Relaxed point defects in ZnTi6N4 (Cmcm)

Each is one defect in a periodic cell, named by the atoms that it adds and removes. Nearby atoms may have rearranged, and its site needn't be the most stable one. Unless it was free, the lattice is the bulk crystal's, which may come from another functional.

One interstitial F atom (FN40Ti60Zn10), relaxed in r2SCAN with the lattice free:
111
Lattice="7.644 -5.1165 0 7.644 5.1165 0 0 0 15.9059" pbc="T T T"
Ti 0.003 0.002 0.024
Ti 3.058 0.002 0.024
Ti 6.115 -0.008 0.002
Ti 12.233 -0.008 0.002
N 6.114 -3.703 0.633
N 9.174 -3.706 0.637
N 4.59 1.414 0.633
N 7.644 1.403 0.626
N 10.705 1.403 0.626
Ti 4.588 -2.264 1.262
Ti 7.643 -2.262 1.267
Ti 10.705 -2.262 1.267
Ti 9.174 2.848 1.27
Ti 6.116 2.853 1.262
N 3.06 -0.937 1.932
N 6.114 -0.936 1.922
N 9.174 -0.935 1.921
N 12.234 -0.936 1.922
N 7.644 4.18 1.932
Ti 4.588 0.367 2.343
Ti 7.646 0.367 2.339
Ti 10.702 0.367 2.339
Ti 13.76 0.367 2.343
Ti 1.53 0.37 2.351
Zn 7.64 -3.455 3.97
Ti 3.061 -1.431 3.97
Ti 6.117 -1.423 3.97
Ti 9.174 -1.426 3.97
Ti 12.232 -1.423 3.97
Zn 3.064 1.661 3.97
Zn 6.116 1.656 3.97
Zn 9.174 1.652 3.97
Zn 12.232 1.656 3.97
Ti 7.643 3.686 3.97
Ti 1.53 0.37 5.589
Ti 4.588 0.367 5.597
Ti 7.646 0.367 5.601
Ti 10.702 0.367 5.601
Ti 13.76 0.367 5.597
N 3.06 -0.937 6.008
N 6.114 -0.936 6.018
N 9.174 -0.935 6.019
N 12.234 -0.936 6.018
N 7.644 4.18 6.008
Ti 4.588 -2.264 6.678
Ti 7.643 -2.262 6.673
Ti 10.705 -2.262 6.673
Ti 9.174 2.848 6.67
Ti 6.116 2.853 6.678
N 6.114 -3.703 7.308
N 9.174 -3.706 7.303
N 4.59 1.414 7.308
N 7.644 1.403 7.314
N 10.705 1.403 7.314
Ti 0.003 0.002 7.916
Ti 3.058 0.002 7.916
Ti 6.115 -0.008 7.938
Ti 9.174 -0.004 7.943
Ti 12.233 -0.008 7.938
N 9.174 3.669 8.518
N 4.582 -1.42 8.556
N 7.64 -1.419 8.562
N 10.709 -1.419 8.562
N 6.122 3.697 8.556
Ti 6.106 -2.86 9.193
Ti 9.174 -2.851 9.164
Ti 7.639 2.238 9.202
Ti 10.71 2.238 9.202
Ti 4.598 2.256 9.193
N 7.657 -4.159 9.849
N 3.047 0.957 9.849
N 6.117 0.921 9.854
N 9.174 0.919 9.864
N 12.231 0.921 9.854
Ti 1.53 -0.445 10.192
Ti 4.561 -0.362 10.261
Ti 7.641 -0.384 10.285
Ti 10.707 -0.384 10.285
Ti 13.788 -0.362 10.261
Ti 7.489 -3.585 11.923
Zn 3.122 -1.719 11.923
Zn 6.027 -1.595 11.923
Zn 9.174 -1.636 11.923
Zn 12.322 -1.595 11.923
F 1.53 0.558 11.923
Ti 6.103 1.376 11.923
Ti 9.174 1.418 11.923
Ti 12.245 1.376 11.923
Ti 3.215 1.532 11.923
Zn 7.582 3.397 11.923
Ti 4.561 -0.362 13.585
Ti 7.641 -0.384 13.561
Ti 10.707 -0.384 13.561
Ti 13.788 -0.362 13.585
Ti 1.53 -0.445 13.654
N 7.657 -4.159 13.997
N 6.117 0.921 13.992
N 9.174 0.919 13.982
N 12.231 0.921 13.992
N 3.047 0.957 13.997
Ti 7.639 2.238 14.644
Ti 10.71 2.238 14.644
Ti 6.106 -2.86 14.654
Ti 9.174 -2.851 14.682
Ti 4.598 2.256 14.654
N 4.582 -1.42 15.29
N 7.64 -1.419 15.284
N 10.709 -1.419 15.284
N 6.122 3.697 15.29
N 9.174 3.669 15.328
Ti 9.174 -0.004 15.903
